Relaxed point defects in Ta5Si3N (P63/mcm)

Each is one defect in a periodic cell, named by the atoms that it adds and removes. Nearby atoms may have rearranged, and its site needn't be the most stable one. Unless it was free, the lattice is the bulk crystal's, which may come from another functional.

Zn in place of one N atom (N11Si36Ta60Zn), relaxed in r2SCAN:
108
Lattice="0 0 10.7518 11.1561 6.441 0 -11.1561 6.441 0" pbc="T T T"
Zn 0 0 0
Ta -3.731 2.154 0
Ta 3.731 2.154 0
Ta -7.425 4.287 0
Ta 0 4.308 0
Ta 7.425 4.287 0
N 3.719 6.441 0.013
Ta 0 8.574 0
Si 1.491 2.583 1.261
Si 5.225 3.833 1.346
Si -2.231 3.864 1.338
Ta -4.593 4.926 1.341
Si -6.695 6.441 1.338
Ta -1.969 6.441 1.341
Si 0.707 6.441 1.346
Si 8.173 6.441 1.261
Ta -4.593 7.956 1.341
Si -2.231 9.018 1.338
Si 5.225 9.049 1.346
Si 1.491 10.299 1.261
Ta 2.841 4.921 1.356
Ta 5.473 6.441 1.356
Ta 2.841 7.961 1.356
Ta -0.94 1.628 1.6
Ta -9.276 6.441 1.6
Ta -0.94 11.254 1.6
Ta 3.713 2.152 2.684
Ta 0.007 4.291 2.684
Ta 7.436 4.302 2.684
N -3.719 6.441 2.681
N 3.719 6.441 2.691
Ta 0.007 8.591 2.684
Ta 7.436 8.58 2.684
Ta 3.713 10.73 2.684
N 0 0 2.794
Si -5.224 3.833 4.02
Si 2.213 3.833 4.019
Ta -2.848 4.932 4.036
Ta 4.594 4.925 4.038
Ta -5.461 6.441 4.036
Si -0.708 6.441 4.02
Ta 1.968 6.441 4.038
Si 6.73 6.441 4.019
Ta -2.848 7.95 4.036
Ta 4.594 7.957 4.038
Si -5.224 9.049 4.02
Si 2.213 9.049 4.019
Ta 0.886 1.534 4.091
Si -1.523 2.637 4.069
Si -8.111 6.441 4.069
Ta 9.384 6.441 4.091
Si -1.523 10.245 4.069
Ta 0.886 11.348 4.091
N 0 0 5.376
Ta -3.739 2.159 5.376
Ta 3.739 2.159 5.376
Ta -7.417 4.282 5.376
Ta 0 4.317 5.376
Ta 7.417 4.282 5.376
N -3.719 6.441 5.378
N 3.719 6.441 5.374
Ta 0 8.565 5.376
Ta -0.886 1.534 6.661
Si 1.523 2.637 6.683
Si -2.213 3.833 6.733
Si 5.224 3.833 6.732
Ta -4.594 4.925 6.713
Ta 2.848 4.932 6.716
Ta -9.384 6.441 6.661
Si -6.73 6.441 6.733
Ta -1.968 6.441 6.713
Si 0.708 6.441 6.732
Ta 5.461 6.441 6.716
Si 8.111 6.441 6.683
Ta 2.848 7.95 6.716
Ta -4.594 7.957 6.713
Si -2.213 9.049 6.733
Si 5.224 9.049 6.732
Si 1.523 10.245 6.683
Ta -0.886 11.348 6.661
N 0 0 7.958
Ta -3.713 2.152 8.068
Ta -7.436 4.302 8.068
Ta -0.007 4.291 8.068
N -3.719 6.441 8.06
N 3.719 6.441 8.07
Ta -7.436 8.58 8.068
Ta -0.007 8.591 8.068
Ta -3.713 10.73 8.068
Ta 0.94 1.628 9.152
Ta 9.276 6.441 9.152
Ta 0.94 11.254 9.152
Si -5.225 3.833 9.406
Si 2.231 3.864 9.414
Ta -2.841 4.921 9.396
Ta 4.593 4.926 9.411
Ta -5.473 6.441 9.396
Si -0.707 6.441 9.406
Ta 1.969 6.441 9.411
Si 6.695 6.441 9.414
Ta -2.841 7.961 9.396
Ta 4.593 7.956 9.411
Si -5.225 9.049 9.406
Si 2.231 9.018 9.414
Si -1.491 2.583 9.491
Si -8.173 6.441 9.491
Si -1.491 10.299 9.491
N -3.719 6.441 10.739

Ir in place of one Ta atom (IrN12Si36Ta59), relaxed in r2SCAN:
108
Lattice="0 0 10.7518 11.1561 6.441 0 -11.1561 6.441 0" pbc="T T T"
Ta -3.698 2.159 0
Ta 3.698 2.159 0
Ir 0 4.294 0
Ta 7.437 4.294 0.011
N -3.741 6.454 0
N 3.741 6.454 0
Ta 0 8.564 0
N 0 12.856 0
Si 1.476 2.644 1.297
Si -2.167 3.841 1.297
Ta -4.578 4.923 1.33
Si -6.733 6.442 1.34
Si 0.691 6.397 1.297
Ta 5.47 6.441 1.347
Ta -9.411 6.456 1.33
Ta 2.834 7.945 1.33
Ta -4.595 7.958 1.347
Si 5.227 9.051 1.34
Si 1.506 10.271 1.34
Ta -0.875 11.365 1.347
Ta -0.874 1.509 1.359
Si 5.22 3.831 1.352
Ta 2.849 4.929 1.359
Ta -1.975 6.444 1.359
Si 8.145 6.446 1.352
Si -2.209 9.046 1.352
N 0.015 0.014 2.685
Ta 3.708 2.143 2.688
Ta -3.716 2.158 2.688
Ta -7.437 4.294 2.68
Ta 0 4.294 2.714
Ta 7.437 4.294 2.695
N -3.714 6.421 2.685
N 3.699 6.447 2.685
Ta 0.009 8.58 2.688
Si -1.505 2.608 4.048
Si -5.229 3.83 4.032
Si 2.212 3.834 4.048
Ta 4.594 4.924 4.02
Si -8.14 6.438 4.032
Ta -5.466 6.44 4.025
Si -0.708 6.44 4.048
Si 6.733 6.445 4.029
Ta 9.405 6.442 4.02
Ta -2.842 7.957 4.02
Ta 4.591 7.955 4.025
Si -5.229 9.049 4.029
Si 2.213 9.055 4.032
Si -1.504 10.27 4.029
Ta 0.875 11.369 4.025
Ta 0.886 1.513 4.052
Ta -2.852 4.917 4.052
Ta 1.966 6.452 4.052
Ta -7.437 4.294 5.373
Ta 0 4.294 5.376
Ta 7.437 4.294 5.379
N -3.723 6.444 5.376
N 3.723 6.444 5.376
Ta -7.433 8.585 5.376
Ta 0 8.594 5.376
Ta 7.433 8.585 5.376
N 0 12.876 5.376
Ta -0.886 1.513 6.7
Si 1.505 2.608 6.704
Si -2.212 3.834 6.704
Si 5.229 3.83 6.719
Ta -4.594 4.924 6.732
Ta 2.852 4.917 6.7
Ta -9.405 6.442 6.732
Si -6.733 6.445 6.722
Si 0.708 6.44 6.704
Ta 5.466 6.44 6.726
Si 8.14 6.438 6.719
Ta -1.966 6.452 6.7
Ta -4.591 7.955 6.726
Ta 2.842 7.957 6.732
Si 5.229 9.049 6.722
Si -2.213 9.055 6.719
Si 1.504 10.27 6.722
Ta -0.875 11.369 6.726
Ta 0 4.294 8.038
N -0.015 0.014 8.067
Ta -3.708 2.143 8.064
Ta 3.716 2.158 8.064
Ta -7.437 4.294 8.057
Ta 7.437 4.294 8.071
N -3.699 6.447 8.067
N 3.714 6.421 8.067
Ta -0.009 8.58 8.064
Ta 0.874 1.509 9.392
Si -5.22 3.831 9.4
Ta -2.849 4.929 9.392
Ta 4.578 4.923 9.421
Si -8.145 6.446 9.4
Ta -5.47 6.441 9.405
Ta 1.975 6.444 9.392
Si 6.733 6.442 9.412
Ta 9.411 6.456 9.421
Ta -2.834 7.945 9.421
Ta 4.595 7.958 9.405
Si 2.209 9.046 9.4
Si -5.227 9.051 9.412
Si -1.506 10.271 9.412
Ta 0.875 11.365 9.405
Si -1.476 2.644 9.455
Si 2.167 3.841 9.455
Si -0.691 6.397 9.455
Ta -7.437 4.294 10.74

Ir in place of one Si atom (IrN12Si35Ta60), relaxed in r2SCAN:
108
Lattice="0 0 10.7518 11.1561 6.441 0 -11.1561 6.441 0" pbc="T T T"
Ta -3.71 2.142 0.001
Ta 3.704 2.201 0.001
Ta 0.002 4.294 -0.001
Ta 7.446 4.299 0.001
Ta 0.002 8.588 -0.001
Ta 3.704 10.68 0.001
Ta -0.875 1.513 1.344
Si 1.502 2.606 1.344
Si -2.196 3.826 1.344
Si 5.23 3.848 1.344
Ta -4.55 4.878 1.344
Ta 2.842 4.936 1.344
Ta -9.449 6.441 1.344
Ir -6.739 6.441 1.344
Ta -1.961 6.441 1.344
Si 0.702 6.441 1.344
Ta 5.477 6.441 1.344
Si 8.144 6.441 1.344
Ta 2.842 7.946 1.344
Ta -4.55 8.004 1.344
Si 5.23 9.034 1.344
Si -2.196 9.056 1.344
Si 1.502 10.275 1.344
Ta -0.875 11.369 1.344
Ta -3.71 2.142 2.687
Ta 3.704 2.201 2.687
Ta 0.002 4.294 2.688
Ta 7.446 4.299 2.687
N -3.7 6.441 2.692
N 3.717 6.441 2.694
N 11.134 6.441 2.698
Ta 0.002 8.588 2.688
Ta 3.704 10.68 2.687
Si -8.13 6.441 3.926
Ta 0.876 1.517 4.044
Si -1.506 2.609 4.032
Si -5.228 3.828 4.023
Si 2.207 3.839 4.05
Ta -2.832 4.931 4.033
Ta 4.594 4.935 4.034
Ta -5.479 6.441 3.991
Si -0.699 6.441 4.03
Ta 1.961 6.441 4.041
Si 6.735 6.441 4.041
Ta 9.412 6.441 4.043
Ta 4.594 7.946 4.034
Ta -2.832 7.951 4.033
Si 2.207 9.043 4.05
Si -5.228 9.054 4.023
Si -1.506 10.273 4.032
Ta 0.876 11.365 4.044
Ta -3.725 2.151 5.373
Ta -7.445 4.303 5.369
Ta -0.002 4.292 5.376
Ta 7.431 4.29 5.373
N -11.151 6.441 5.384
N -3.711 6.441 5.375
N 3.719 6.441 5.38
Ta -7.445 8.579 5.369
Ta -0.002 8.589 5.376
Ta -0.881 1.514 6.72
Si 1.508 2.611 6.72
Si -2.214 3.829 6.72
Si 5.217 3.824 6.72
Ta -4.596 4.932 6.72
Ta 2.844 4.924 6.72
Ta -9.402 6.441 6.72
Si -6.738 6.441 6.72
Ta -1.976 6.441 6.72
Si 0.696 6.441 6.72
Ta 5.47 6.441 6.72
Si 8.137 6.441 6.72
Ta -4.596 7.95 6.72
Ta 2.844 7.958 6.72
Si -2.214 9.053 6.72
Si 5.217 9.057 6.72
Si 1.508 10.271 6.72
Ta -0.881 11.368 6.72
Ta -3.725 2.151 8.067
Ta -7.445 4.303 8.071
Ta -0.002 4.292 8.064
Ta 7.431 4.29 8.067
N -11.151 6.441 8.056
N -3.711 6.441 8.065
N 3.719 6.441 8.06
Ta -7.445 8.579 8.071
Ta -0.002 8.589 8.064
Ta 0.876 1.517 9.395
Si -1.506 2.609 9.407
Si -5.228 3.828 9.417
Si 2.207 3.839 9.39
Ta -2.832 4.931 9.406
Ta 4.594 4.935 9.406
Ta -5.479 6.441 9.449
Si -0.699 6.441 9.41
Ta 1.961 6.441 9.399
Si 6.735 6.441 9.398
Ta 9.412 6.441 9.396
Ta 4.594 7.946 9.406
Ta -2.832 7.951 9.406
Si 2.207 9.043 9.39
Si -5.228 9.054 9.417
Si -1.506 10.273 9.407
Ta 0.876 11.365 9.395
Si -8.13 6.441 9.514
N -3.7 6.441 10.748
N 3.717 6.441 10.746
N 11.134 6.441 10.742

Ir in place of one N atom (IrN11Si36Ta60), relaxed in r2SCAN:
108
Lattice="0 0 10.7518 11.1561 6.441 0 -11.1561 6.441 0" pbc="T T T"
Ir 0 0 0
Ta -3.732 2.155 0
Ta 3.732 2.155 0
Ta -7.424 4.286 0
Ta 0 4.31 0
Ta 7.424 4.286 0
N 3.719 6.441 0.014
Ta 0 8.572 0
Si 1.497 2.594 1.265
Si 5.226 3.83 1.342
Si -2.236 3.873 1.333
Ta -4.592 4.928 1.344
Si -6.684 6.441 1.333
Ta -1.972 6.441 1.344
Si 0.704 6.441 1.342
Si 8.161 6.441 1.265
Ta -4.592 7.953 1.344
Si -2.236 9.009 1.333
Si 5.226 9.052 1.342
Si 1.497 10.288 1.265
Ta 2.841 4.921 1.356
Ta 5.474 6.441 1.356
Ta 2.841 7.961 1.356
Ta -0.955 1.653 1.65
Ta -9.247 6.441 1.65
Ta -0.955 11.229 1.65
Ta 3.717 2.148 2.685
Ta 0.002 4.293 2.685
Ta 7.437 4.296 2.685
N -3.719 6.441 2.686
N 3.719 6.441 2.693
Ta 0.002 8.589 2.685
Ta 7.437 8.585 2.685
Ta 3.717 10.734 2.685
N 0 0 2.823
Si -5.222 3.837 4.017
Si 2.214 3.835 4.008
Ta -2.851 4.938 4.047
Ta 4.594 4.924 4.032
Ta -5.455 6.441 4.047
Si -0.712 6.441 4.017
Ta 1.967 6.441 4.032
Si 6.727 6.441 4.008
Ta -2.851 7.944 4.047
Ta 4.594 7.958 4.032
Si -5.222 9.045 4.017
Si 2.214 9.047 4.008
Ta 0.888 1.539 4.077
Si -1.531 2.651 4.101
Si -8.095 6.441 4.101
Ta 9.379 6.441 4.077
Si -1.531 10.231 4.101
Ta 0.888 11.343 4.077
N 0 0 5.376
Ta -3.745 2.162 5.376
Ta 3.745 2.162 5.376
Ta -7.411 4.279 5.376
Ta 0 4.325 5.376
Ta 7.411 4.279 5.376
N -3.719 6.441 5.382
N 3.719 6.441 5.37
Ta 0 8.557 5.376
Ta -0.888 1.539 6.675
Si 1.531 2.651 6.651
Si -2.214 3.835 6.744
Si 5.222 3.837 6.735
Ta -4.594 4.924 6.72
Ta 2.851 4.938 6.705
Ta -9.379 6.441 6.675
Si -6.727 6.441 6.744
Ta -1.967 6.441 6.72
Si 0.712 6.441 6.735
Ta 5.455 6.441 6.705
Si 8.095 6.441 6.651
Ta 2.851 7.944 6.705
Ta -4.594 7.958 6.72
Si -2.214 9.047 6.744
Si 5.222 9.045 6.735
Si 1.531 10.231 6.651
Ta -0.888 11.343 6.675
N 0 0 7.928
Ta -3.717 2.148 8.067
Ta -7.437 4.296 8.067
Ta -0.002 4.293 8.067
N -3.719 6.441 8.059
N 3.719 6.441 8.065
Ta -7.437 8.585 8.067
Ta -0.002 8.589 8.067
Ta -3.717 10.734 8.067
Ta 0.955 1.653 9.101
Ta 9.247 6.441 9.101
Ta 0.955 11.229 9.101
Si -5.226 3.83 9.41
Si 2.236 3.873 9.419
Ta -2.841 4.921 9.396
Ta 4.592 4.928 9.408
Ta -5.474 6.441 9.396
Si -0.704 6.441 9.41
Ta 1.972 6.441 9.408
Si 6.684 6.441 9.419
Ta -2.841 7.961 9.396
Ta 4.592 7.953 9.408
Si 2.236 9.009 9.419
Si -5.226 9.052 9.41
Si -1.497 2.594 9.487
Si -8.161 6.441 9.487
Si -1.497 10.288 9.487
N -3.719 6.441 10.738

Mo in place of one Ta atom (MoN12Si36Ta59), relaxed in r2SCAN:
108
Lattice="0 0 10.7518 11.1561 6.441 0 -11.1561 6.441 0" pbc="T T T"
Mo 0 4.294 0
Ta 7.437 4.294 0.002
N -3.736 6.451 0
N 3.736 6.451 0
Ta -7.431 8.584 0
Ta 0 8.595 0
Ta 7.431 8.584 0
N 0 12.862 0
Si 1.496 2.623 1.291
Si -2.195 3.834 1.291
Si 5.224 3.832 1.35
Ta -4.586 4.924 1.338
Ta -9.409 6.448 1.338
Si 0.699 6.425 1.291
Ta 5.472 6.443 1.348
Si 8.144 6.442 1.35
Ta -4.597 7.959 1.348
Ta 2.839 7.951 1.338
Si -2.212 9.049 1.35
Ta -0.875 11.363 1.348
Ta -0.873 1.51 1.35
Ta 2.848 4.93 1.35
Si -6.734 6.44 1.351
Ta -1.975 6.442 1.35
Si 5.225 9.053 1.351
Si 1.509 10.272 1.351
N 0.006 0.007 2.686
Ta -3.71 2.155 2.687
Ta 3.707 2.151 2.687
Ta -7.437 4.294 2.688
Ta 0 4.294 2.671
Ta 7.437 4.294 2.69
N -3.715 6.432 2.686
N 3.709 6.443 2.686
Ta 0.003 8.576 2.687
Ta 0.878 1.514 4.036
Si -1.501 2.612 4.035
Si -5.225 3.831 4.031
Si 2.208 3.835 4.035
Ta -2.847 4.923 4.036
Ta 4.592 4.926 4.029
Si -8.142 6.441 4.031
Ta -5.469 6.441 4.03
Si -0.706 6.435 4.035
Ta 1.968 6.445 4.036
Si 6.735 6.444 4.027
Ta 9.408 6.442 4.029
Ta -2.843 7.954 4.029
Ta 4.594 7.957 4.03
Si -5.23 9.052 4.027
Si 2.211 9.051 4.031
Si -1.505 10.268 4.027
Ta 0.876 11.366 4.03
Ta -3.719 2.147 5.376
Ta 3.719 2.147 5.376
Ta -7.437 4.294 5.377
Ta 0 4.294 5.376
Ta 7.437 4.294 5.375
N -3.72 6.442 5.376
N 3.72 6.442 5.376
Ta 0 8.588 5.376
N 0 12.88 5.376
Ta -0.878 1.514 6.716
Si 1.501 2.612 6.717
Si -2.208 3.835 6.717
Si 5.225 3.831 6.72
Ta -4.592 4.926 6.723
Ta 2.847 4.923 6.716
Ta -9.408 6.442 6.723
Si -6.735 6.444 6.724
Ta -1.968 6.445 6.716
Si 0.706 6.435 6.717
Ta 5.469 6.441 6.722
Si 8.142 6.441 6.72
Ta -4.594 7.957 6.722
Ta 2.843 7.954 6.723
Si -2.211 9.051 6.72
Si 5.23 9.052 6.724
Si 1.505 10.268 6.724
Ta -0.876 11.366 6.722
N -0.006 0.007 8.066
Ta -3.707 2.151 8.065
Ta 3.71 2.155 8.065
Ta -7.437 4.294 8.062
Ta 0 4.294 8.08
Ta 7.437 4.294 8.064
N -3.709 6.443 8.066
N 3.715 6.432 8.066
Ta -0.003 8.576 8.065
Ta 0.873 1.51 9.402
Si -5.224 3.832 9.402
Ta -2.848 4.93 9.402
Ta 4.586 4.924 9.414
Si -8.144 6.442 9.402
Ta -5.472 6.443 9.404
Ta 1.975 6.442 9.402
Si 6.734 6.44 9.401
Ta 9.409 6.448 9.414
Ta -2.839 7.951 9.414
Ta 4.597 7.959 9.404
Si 2.212 9.049 9.402
Si -5.225 9.053 9.401
Si -1.509 10.272 9.401
Ta 0.875 11.363 9.404
Si -1.496 2.623 9.461
Si 2.195 3.834 9.461
Si -0.699 6.425 9.461
Ta -7.437 4.294 10.749

Mo in place of one Si atom (MoN12Si35Ta60), relaxed in r2SCAN:
108
Lattice="0 0 10.7518 11.1561 6.441 0 -11.1561 6.441 0" pbc="T T T"
Ta 0.001 4.297 -0.001
Ta 0.001 8.585 -0.001
Ta -0.896 1.517 1.344
Si 1.494 2.615 1.344
Si -2.206 3.83 1.344
Si 5.235 3.847 1.344
Ta -4.527 4.919 1.344
Ta 2.845 4.947 1.344
Ta -9.457 6.441 1.344
Mo -6.823 6.441 1.344
Ta -1.928 6.441 1.344
Si 0.717 6.441 1.344
Ta 5.479 6.441 1.344
Si 8.135 6.441 1.344
Ta 2.845 7.935 1.344
Ta -4.527 7.963 1.344
Si 5.235 9.035 1.344
Si -2.206 9.052 1.344
Si 1.494 10.267 1.344
Ta -0.896 11.365 1.344
Ta -3.712 2.146 2.691
Ta 3.702 2.212 2.692
Ta 0.001 4.297 2.689
N -3.668 6.441 2.693
N 3.72 6.441 2.699
N 11.109 6.441 2.698
Ta 0.001 8.585 2.689
Ta -3.712 10.736 2.691
Ta 3.702 10.67 2.692
Si -8.116 6.441 3.844
Ta 0.874 1.515 4.042
Si -1.507 2.61 4.037
Si -5.229 3.828 4.044
Ta -2.833 4.929 4.037
Ta 4.594 4.937 4.044
Ta -5.473 6.441 4.045
Si -0.697 6.441 4.034
Ta 1.96 6.441 4.049
Si 6.733 6.441 4.035
Ta 9.407 6.441 4.047
Ta 4.594 7.945 4.044
Ta -2.833 7.953 4.037
Si -5.229 9.054 4.044
Si -1.507 10.272 4.037
Ta 0.874 11.367 4.042
Si 2.206 3.839 4.061
Si 2.206 9.043 4.061
Ta -7.448 4.314 5.375
Ta -0.002 4.294 5.378
Ta 7.431 4.295 5.374
N -11.142 6.441 5.382
N -3.702 6.441 5.378
N 3.716 6.441 5.384
Ta -7.448 8.568 5.375
Ta -0.002 8.588 5.378
Ta 7.431 8.587 5.374
Ta -0.878 1.515 6.72
Si 1.505 2.608 6.72
Si -2.211 3.826 6.72
Si 5.219 3.819 6.72
Ta -4.589 4.925 6.72
Ta 2.845 4.917 6.72
Ta -9.41 6.441 6.72
Si -6.732 6.441 6.72
Ta -1.967 6.441 6.72
Si 0.699 6.441 6.72
Ta 5.476 6.441 6.72
Si 8.138 6.441 6.72
Ta -4.589 7.957 6.72
Ta 2.845 7.965 6.72
Si -2.211 9.056 6.72
Si 5.219 9.062 6.72
Si 1.505 10.273 6.72
Ta -0.878 11.367 6.72
Ta -7.448 4.314 8.065
Ta -0.002 4.294 8.061
Ta 7.431 4.295 8.065
N -11.142 6.441 8.058
N -3.702 6.441 8.062
N 3.716 6.441 8.056
Ta -7.448 8.568 8.065
Ta -0.002 8.588 8.061
Ta 7.431 8.587 8.065
Ta 0.874 1.515 9.398
Si -1.507 2.61 9.402
Si -5.229 3.828 9.396
Si 2.206 3.839 9.378
Ta -2.833 4.929 9.403
Ta 4.594 4.937 9.396
Ta -5.473 6.441 9.395
Si -0.697 6.441 9.405
Ta 1.96 6.441 9.391
Si 6.733 6.441 9.405
Ta 9.407 6.441 9.393
Ta 4.594 7.945 9.396
Ta -2.833 7.953 9.403
Si 2.206 9.043 9.378
Si -5.229 9.054 9.396
Si -1.507 10.272 9.402
Ta 0.874 11.367 9.398
Si -8.116 6.441 9.595
Ta -3.712 2.146 10.749
Ta 3.702 2.212 10.748
N -3.668 6.441 10.747
N 3.72 6.441 10.741
N 11.109 6.441 10.742
Ta -3.712 10.736 10.749
Ta 3.702 10.67 10.748

Mo in place of one N atom (MoN11Si36Ta60), relaxed in r2SCAN:
108
Lattice="0 0 10.7518 11.1561 6.441 0 -11.1561 6.441 0" pbc="T T T"
Mo 0 0 0
Ta -3.741 2.16 0
Ta 3.741 2.16 0
Ta -7.415 4.281 0
Ta 0 4.32 0
Ta 7.415 4.281 0
N 3.719 6.441 0.01
Ta 0 8.562 0
Si 1.488 2.577 1.252
Si -2.236 3.873 1.321
Ta -4.592 4.928 1.347
Si -6.684 6.441 1.321
Ta -1.972 6.441 1.347
Si 8.18 6.441 1.252
Ta -4.592 7.954 1.347
Si -2.236 9.009 1.321
Si 1.488 10.305 1.252
Si 5.226 3.83 1.355
Ta 2.84 4.919 1.351
Si 0.703 6.441 1.355
Ta 5.476 6.441 1.351
Ta 2.84 7.963 1.351
Si 5.226 9.052 1.355
Ta -0.955 1.654 1.653
Ta -9.246 6.441 1.653
Ta -0.955 11.228 1.653
Ta 3.709 2.148 2.684
Ta 0.006 4.286 2.684
Ta 7.441 4.303 2.684
N -3.719 6.441 2.687
N 3.719 6.441 2.687
Ta 0.006 8.596 2.684
Ta 7.441 8.579 2.684
Ta 3.709 10.734 2.684
N 0 0 2.809
Si -5.222 3.837 4.006
Si 2.213 3.834 4.015
Ta -2.851 4.938 4.044
Ta 4.595 4.922 4.026
Ta -5.455 6.441 4.044
Si -0.712 6.441 4.006
Ta 1.965 6.441 4.026
Si 6.729 6.441 4.015
Ta -2.851 7.944 4.044
Ta 4.595 7.959 4.026
Si -5.222 9.045 4.006
Si 2.213 9.048 4.015
Ta 0.885 1.532 4.077
Si -1.53 2.649 4.11
Si -8.097 6.441 4.11
Ta 9.387 6.441 4.077
Si -1.53 10.233 4.11
Ta 0.885 11.35 4.077
N 0 0 5.376
Ta -3.749 2.165 5.376
Ta 3.749 2.165 5.376
Ta -7.407 4.276 5.376
Ta 0 4.329 5.376
Ta 7.407 4.276 5.376
N -3.719 6.441 5.386
N 3.719 6.441 5.366
Ta 0 8.553 5.376
Si 1.53 2.649 6.641
Si 8.097 6.441 6.641
Si 1.53 10.233 6.641
Ta -0.885 1.532 6.675
Si -2.213 3.834 6.737
Si 5.222 3.837 6.746
Ta -4.595 4.922 6.726
Ta 2.851 4.938 6.708
Ta -9.387 6.441 6.675
Si -6.729 6.441 6.737
Ta -1.965 6.441 6.726
Si 0.712 6.441 6.746
Ta 5.455 6.441 6.708
Ta 2.851 7.944 6.708
Ta -4.595 7.959 6.726
Si -2.213 9.048 6.737
Si 5.222 9.045 6.746
Ta -0.885 11.35 6.675
N 0 0 7.943
Ta -3.709 2.148 8.067
Ta -7.441 4.303 8.067
Ta -0.006 4.286 8.067
N -3.719 6.441 8.064
N 3.719 6.441 8.065
Ta -7.441 8.579 8.067
Ta -0.006 8.596 8.067
Ta -3.709 10.734 8.067
Ta 0.955 1.654 9.099
Ta 9.246 6.441 9.099
Ta 0.955 11.228 9.099
Si -5.226 3.83 9.397
Si 2.236 3.873 9.431
Ta -2.84 4.919 9.401
Ta 4.592 4.928 9.405
Ta -5.476 6.441 9.401
Si -0.703 6.441 9.397
Ta 1.972 6.441 9.405
Si 6.684 6.441 9.431
Ta -2.84 7.963 9.401
Ta 4.592 7.954 9.405
Si 2.236 9.009 9.431
Si -5.226 9.052 9.397
Si -1.488 2.577 9.5
Si -8.18 6.441 9.5
Si -1.488 10.305 9.5
N -3.719 6.441 10.742

Ge in place of one Ta atom (GeN12Si36Ta59), relaxed in r2SCAN:
108
Lattice="0 0 10.7518 11.1561 6.441 0 -11.1561 6.441 0" pbc="T T T"
Ta -3.684 2.167 0
Ta 3.684 2.167 0
Ge 0 4.294 0
Ta 7.437 4.294 0.011
N -3.728 6.446 0
N 3.728 6.446 0
Ta 0 8.547 0
N 0 12.872 0
Si 5.224 3.83 1.349
Ta -4.607 4.937 1.338
Ta -9.409 6.424 1.338
Si -6.737 6.446 1.326
Ta 5.472 6.443 1.346
Si 8.142 6.443 1.349
Ta -4.597 7.959 1.346
Ta 2.86 7.963 1.338
Si -2.21 9.05 1.349
Si 5.232 9.053 1.326
Si 1.505 10.265 1.326
Ta -0.875 11.362 1.346
Ta -0.877 1.502 1.35
Si 1.521 2.584 1.38
Si -2.242 3.832 1.38
Ta 2.856 4.93 1.35
Ta -1.979 6.45 1.35
Si 0.72 6.466 1.38
Ta 0 4.294 2.542
Ta -7.437 4.294 2.68
Ta 7.437 4.294 2.697
N -3.737 6.439 2.691
N 3.726 6.457 2.691
Ta -7.424 8.576 2.696
Ta 0.004 8.606 2.696
Ta 7.42 8.583 2.696
N 0.01 12.867 2.691
Ta 0.881 1.514 4.036
Si -1.497 2.625 3.998
Si -5.228 3.83 4.039
Si 2.194 3.832 3.998
Ta -2.848 4.921 4.036
Ta 4.589 4.921 4.029
Si -8.14 6.44 4.039
Ta -5.467 6.439 4.042
Si -0.697 6.425 3.998
Ta 1.967 6.447 4.036
Si 6.732 6.44 4.049
Ta 9.405 6.447 4.029
Ta -2.837 7.955 4.029
Ta 4.592 7.956 4.042
Si -5.224 9.051 4.049
Si 2.212 9.054 4.039
Si -1.507 10.273 4.049
Ta 0.876 11.368 4.042
N 0 0.012 5.376
Ta -3.707 2.154 5.376
Ta 3.707 2.154 5.376
Ta -7.437 4.294 5.368
Ta 0 4.294 5.376
Ta 7.437 4.294 5.384
N -3.708 6.435 5.376
N 3.708 6.435 5.376
Ta 0 8.574 5.376
Ta -0.881 1.514 6.716
Si 5.228 3.83 6.713
Ta -4.589 4.921 6.723
Ta 2.848 4.921 6.716
Ta -9.405 6.447 6.723
Si -6.732 6.44 6.703
Ta -1.967 6.447 6.716
Ta 5.467 6.439 6.71
Si 8.14 6.44 6.713
Ta -4.592 7.956 6.71
Ta 2.837 7.955 6.723
Si -2.212 9.054 6.713
Si 5.224 9.051 6.703
Si 1.507 10.273 6.703
Ta -0.876 11.368 6.71
Si 1.497 2.625 6.754
Si -2.194 3.832 6.754
Si 0.697 6.425 6.754
Ta -7.437 4.294 8.055
Ta 7.437 4.294 8.072
N 3.737 6.439 8.061
N -3.726 6.457 8.061
Ta -7.42 8.583 8.056
Ta -0.004 8.606 8.056
Ta 7.424 8.576 8.056
N -0.01 12.867 8.061
Ta 0 4.294 8.21
Ta 0.877 1.502 9.401
Si -1.521 2.584 9.372
Si -5.224 3.83 9.403
Si 2.242 3.832 9.372
Ta -2.856 4.93 9.401
Ta 4.607 4.937 9.413
Si -8.142 6.443 9.403
Ta -5.472 6.443 9.405
Ta 1.979 6.45 9.401
Si 6.737 6.446 9.426
Ta 9.409 6.424 9.413
Si -0.72 6.466 9.372
Ta -2.86 7.963 9.413
Ta 4.597 7.959 9.405
Si -5.232 9.053 9.426
Si 2.21 9.05 9.403
Si -1.505 10.265 9.426
Ta 0.875 11.362 9.405
Ta -7.437 4.294 10.741
